Relaxed surfaces of CSi4S6 (F-43m)

Miller indices refer to the conventional cell with roughly a = 9.5 Å. A slab's termination, or an adsorbate's site, needn't be the most stable one. Unless it was free, the lattice is the bulk crystal's, which may come from another functional.

A (110) slab (4 C, 24 S and 16 Si atoms), relaxed in r2SCAN+rVV10:
44
Lattice="6.6895 0 0 0 9.4604 0 0 0 27.2561" pbc="T T F"
S 1.583 2.217 6.765
S 5.106 2.217 6.765
Si 3.345 3.107 7.311
S 3.345 4.846 8.413
S 3.345 9.317 8.586
Si 1.56 1.06 8.701
Si 5.129 1.06 8.701
C 0 0.147 8.882
S 1.729 7.096 10.156
S 4.96 7.096 10.156
Si 0 8.365 10.241
S 1.604 2.504 10.292
S 5.086 2.504 10.292
Si 3.345 3.689 10.332
C 3.345 4.811 11.934
Si 1.71 5.95 11.947
Si 4.979 5.95 11.947
S 0 0.122 11.996
S 0 4.674 12.009
S 1.591 2.408 13.54
S 5.099 2.408 13.54
Si 3.345 3.62 13.551
S 1.754 7.138 13.716
S 4.935 7.138 13.716
Si 0 8.351 13.705
S 3.345 9.404 15.247
C 0 0.081 15.322
Si 1.634 1.22 15.309
Si 5.055 1.22 15.309
S 3.345 4.852 15.26
Si 0 8.419 16.924
Si 3.345 3.635 17.016
S 1.741 7.234 16.964
S 4.948 7.234 16.964
S 1.616 2.366 17.1
S 5.074 2.366 17.1
C 3.345 4.877 18.374
Si 1.784 5.79 18.555
Si 4.905 5.79 18.555
S 0 4.587 18.67
S 0 0.116 18.844
Si 0 7.837 19.945
S 1.761 6.947 20.491
S 4.928 6.947 20.491

A (111) slab (2 C, 12 S and 8 Si atoms), relaxed in r2SCAN+rVV10 with the first 11 atoms held:
22
Lattice="6.6895 0 0 -3.3447 5.7933 0 0 0 22.7117" pbc="T T F"
Si 3.345 0.049 9.66
Si 1.715 2.872 9.66
Si 4.975 2.872 9.66
C 3.345 1.931 10.326
S 0 1.84 10.39
S -1.751 4.873 10.39
S 1.751 4.873 10.39
Si 3.345 1.931 12.322
S 1.594 0.92 12.992
S 5.096 0.92 12.992
S 3.345 3.953 12.992
S 3.345 0.123 7.47
S 1.779 2.835 7.47
S 4.911 2.835 7.47
Si 0 3.862 7.644
Si 1.589 0.917 15.157
Si 5.101 0.917 15.157
Si 3.345 3.959 15.157
C 0 0 15.483
S -1.607 2.934 15.945
S 1.607 2.934 15.945
S 0 5.718 15.945

A (331) slab (5 C, 30 S and 20 Si atoms), relaxed in r2SCAN+rVV10 with the first 22 atoms held:
55
Lattice="6.6895 0 0 3.3447 14.5794 0 0 0 26.0529" pbc="T T F"
Si 3.345 3.089 11.201
Si 5.06 10.33 11.256
Si 8.319 10.33 11.256
S 1.594 1.9 11.444
S 5.096 1.9 11.444
S 3.345 9.1 11.546
C 6.689 9.208 11.52
Si 3.345 13.084 12.368
S 3.345 4.712 12.58
S 5.096 11.912 12.682
S 8.283 11.912 12.682
Si 1.63 1.122 13.426
Si 5.06 1.122 13.426
Si 6.689 8.46 13.371
S 1.751 7.272 13.614
S 4.939 7.272 13.614
C 0 0 13.691
S 6.689 14.471 13.716
Si 3.345 3.876 14.539
S 6.689 10.084 14.75
S 1.594 2.704 14.852
S 5.096 2.704 14.852
S 1.771 5.547 7.042
S 4.919 5.547 7.042
Si 6.689 6.514 7.379
S 6.689 8.448 8.099
Si 1.789 4.817 9.184
Si 4.901 4.817 9.184
S 5.12 11.076 9.195
S 8.259 11.076 9.195
S 6.689 3.618 9.302
C 3.345 3.96 9.558
Si 3.345 12.033 9.612
Si 6.689 7.725 10.23
S 1.739 6.563 10.441
S 4.951 6.563 10.441
S 3.345 13.945 10.355
Si 3.345 13.857 15.528
C 3.345 5.44 15.561
Si 1.75 6.415 15.602
Si 4.939 6.415 15.602
S 5.084 12.717 15.825
S 8.295 12.717 15.825
S 6.689 5.202 15.948
Si 6.689 9.185 16.723
S 6.689 0.86 17.097
S 4.952 7.971 17.089
S 8.427 7.971 17.089
C 6.689 10.732 17.745
Si 5.129 11.66 17.711
Si 8.25 11.66 17.711
S 3.345 10.516 18.075
Si 3.345 13.996 18.575
S 5.107 13.251 19.307
S 8.272 13.251 19.307
